Relaxed surfaces of Mg3Sb2 (Ia-3)

Miller indices refer to the conventional cell with roughly a = 13.2 Å. A slab's termination, or an adsorbate's site, needn't be the most stable one. Unless it was free, the lattice is the bulk crystal's, which may come from another functional.

A (111) slab (72 Mg and 48 Sb atoms), relaxed in r2SCAN:
120
Lattice="18.822 0 0 9.411 16.3003 0 0 0 24.3269" pbc="T T F"
Mg 18.853 2.657 7.527
Mg 11.697 14.945 7.527
Mg 25.916 14.998 7.527
Mg 4.779 2.609 7.772
Mg 14.173 2.834 7.772
Mg 9.281 10.857 7.772
Sb 14.258 0.091 8.091
Mg 9.155 2.681 8.064
Sb 2.361 3.907 8.091
Sb 11.674 3.858 8.147
Sb 6.915 4.261 8.147
Mg 11.923 6.588 8.064
Mg 16.256 6.679 8.12
Mg 7.155 7.031 8.064
Sb 9.644 8.181 8.147
Mg 23.732 10.739 8.12
Sb 11.615 12.302 8.091
Mg 16.478 15.183 8.12
Sb 23.414 8.042 8.208
Sb 14.08 8.303 8.208
Sb 18.972 16.256 8.208
Sb 0 0 8.265
Sb 18.623 8.052 8.309
Sb 21.359 12.102 8.309
Sb 16.484 12.447 8.309
Sb 16.608 3.959 8.422
Sb 25.911 12.403 8.422
Sb 13.947 16.238 8.422
Mg 20.971 9.365 9.039
Mg 16.446 9.757 9.039
Mg 19.048 13.479 9.039
Mg 11.888 1.122 9.313
Mg 4.439 5.444 9.313
Mg 19.164 5.474 9.333
Mg 11.906 9.735 9.313
Mg 13.981 13.267 9.333
Mg 23.321 13.86 9.333
Mg 16.419 1.197 9.616
Mg 2.238 1.483 9.616
Mg 9.576 13.621 9.616
Mg 7.127 4.107 10.992
Mg 11.701 4.118 10.992
Mg 9.405 8.075 10.992
Mg 9.243 0.038 11.079
Mg 14.167 7.985 11.079
Mg 4.823 8.277 11.079
Mg 18.583 8.152 11.204
Mg 21.293 12.018 11.204
Mg 16.59 12.431 11.204
Mg 16.41 4.222 11.323
Mg 25.783 12.101 11.323
Mg 14.273 16.278 11.323
Sb 21.108 9.299 11.97
Sb 16.321 9.671 11.97
Sb 19.037 13.631 11.97
Sb 11.638 1.433 12.133
Sb 4.833 5.505 12.133
Sb 11.762 9.362 12.133
Sb 7.06 1.505 12.194
Sb 9.411 5.433 12.163
Sb 13.989 5.362 12.194
Sb 18.822 5.433 12.163
Sb 7.184 9.433 12.194
Sb 14.116 13.584 12.163
Sb 23.527 13.584 12.163
Sb 2.501 1.196 12.357
Sb 16.535 1.568 12.357
Sb 9.196 13.536 12.357
Mg 21.234 6.645 13.003
Mg 13.96 10.889 13.003
Mg 21.272 15.066 13.003
Mg 19.061 2.715 13.123
Mg 11.643 14.736 13.123
Mg 25.762 15.15 13.123
Mg 13.999 2.59 13.248
Mg 4.655 2.881 13.248
Mg 9.579 10.829 13.248
Mg 9.417 2.792 13.335
Mg 7.121 6.749 13.335
Mg 11.695 6.759 13.335
Mg 16.584 9.384 14.711
Mg 21.225 9.67 14.711
Mg 18.657 13.546 14.711
Mg 6.916 1.132 15.014
Mg 14.383 5.423 15.014
Mg 18.48 5.393 14.994
Mg 6.934 9.745 15.014
Mg 23.734 13.307 14.994
Mg 14.252 13.9 14.994
Mg 2.376 1.11 15.288
Mg 16.673 1.502 15.288
Mg 9.185 13.688 15.288
Sb 21.036 6.907 15.905
Sb 14.286 10.929 15.905
Sb 21.144 14.764 15.905
Sb 19.021 2.815 16.018
Sb 11.749 14.72 16.018
Sb 25.695 15.066 16.018
Sb 4.742 2.564 16.119
Sb 14.23 2.825 16.119
Sb 9.261 10.911 16.119
Sb 18.822 10.867 16.062
Mg 13.912 0.128 16.207
Sb 9.178 2.686 16.179
Mg 2.566 4.188 16.207
Sb 11.907 6.606 16.179
Sb 7.148 7.009 16.179
Sb 16.461 6.959 16.236
Sb 23.386 10.776 16.236
Mg 11.755 11.984 16.207
Sb 16.618 14.865 16.236
Mg 11.667 3.835 16.263
Mg 6.899 4.279 16.263
Mg 9.667 8.186 16.263
Mg 9.541 0.01 16.555
Mg 4.649 8.033 16.555
Mg 14.043 8.258 16.555
Mg 18.791 8.21 16.8
Mg 16.536 12.222 16.8
Mg 21.139 12.169 16.8

A (110) slab (48 Mg and 32 Sb atoms), relaxed in r2SCAN with the first 40 atoms held:
80
Lattice="11.5261 0 0 -3.842 10.8669 0 0 0 31.1621" pbc="T T F"
Mg 8.444 4.083 11.905
Mg 4.959 6.926 11.915
Sb -1.795 9.42 11.865
Sb 9.731 1.536 12.02
Mg -0.76 6.697 11.955
Sb 2.047 6.97 12.02
Mg 1.035 1.172 12.134
Mg 2.725 4.233 12.084
Mg 1.035 9.701 12.124
Sb 5.637 4.164 12.174
Sb 9.479 5.522 14.218
Mg -2.912 8.305 14.203
Mg 4.877 10.861 14.153
Mg 4.772 2.493 14.322
Sb 1.921 2.717 14.372
Mg -0.93 2.941 14.422
Sb 5.763 8.15 14.372
Mg 2.912 7.995 14.541
Sb 2.047 10.778 14.526
Mg 6.649 5.439 14.591
Sb 9.731 1.269 16.571
Mg 2.807 4.262 16.611
Mg -1.035 6.6 16.62
Mg 1.117 1.201 16.661
Sb 5.637 3.897 16.725
Sb -2.047 9.331 16.725
Mg 6.924 1.35 16.839
Mg 6.567 9.374 16.83
Mg 0.76 9.603 16.789
Sb 1.795 6.881 16.879
Mg 10.409 2.693 18.909
Sb 1.795 2.806 18.924
Mg 6.754 5.365 18.859
Mg 3.082 8.253 19.028
Sb 5.763 0 19.078
Mg 4.602 2.614 19.128
Sb -1.921 5.433 19.078
Sb 5.889 8.061 19.232
Mg -2.725 8.173 19.247
Mg 0.93 5.502 19.297
Sb 2.199 6.837 6.917
Sb -1.933 9.332 7.14
Sb 5.485 3.782 7.153
Sb 9.436 1.533 7.334
Mg 6.662 1.251 7.414
Mg 4.87 6.486 7.602
Mg 7.016 10.036 7.617
Mg -0.402 7.121 7.744
Mg 2.673 4.283 7.776
Mg 8.13 3.992 7.919
Mg -0.962 10.735 9.324
Mg 2.724 8.078 9.421
Sb 5.724 8.297 9.529
Mg -0.768 2.758 9.587
Sb -1.797 5.426 9.621
Mg 8.586 8.092 9.57
Sb 1.897 10.839 9.675
Mg 8.583 0.147 9.823
Sb 2.034 2.574 9.829
Mg 4.95 2.742 9.817
Mg 1.081 1.447 21.338
Sb 5.941 3.993 21.259
Mg 6.883 1.257 21.382
Sb 9.687 1.446 21.369
Mg 0.769 9.563 21.364
Sb 2.103 7 21.477
Mg 8.806 4.277 21.627
Mg 6.492 9.569 21.632
Mg 4.986 6.63 21.679
Sb -2.063 9.479 21.651
Mg 4.527 2.73 23.222
Mg 0.774 5.256 23.162
Mg 8.385 7.427 23.321
Mg 3.299 8.795 23.389
Mg 2.853 0.09 23.72
Mg 10.565 2.65 23.722
Sb 5.621 0.186 23.756
Sb 1.843 2.671 23.893
Sb 5.818 8.095 23.952
Sb -1.793 5.209 24.158
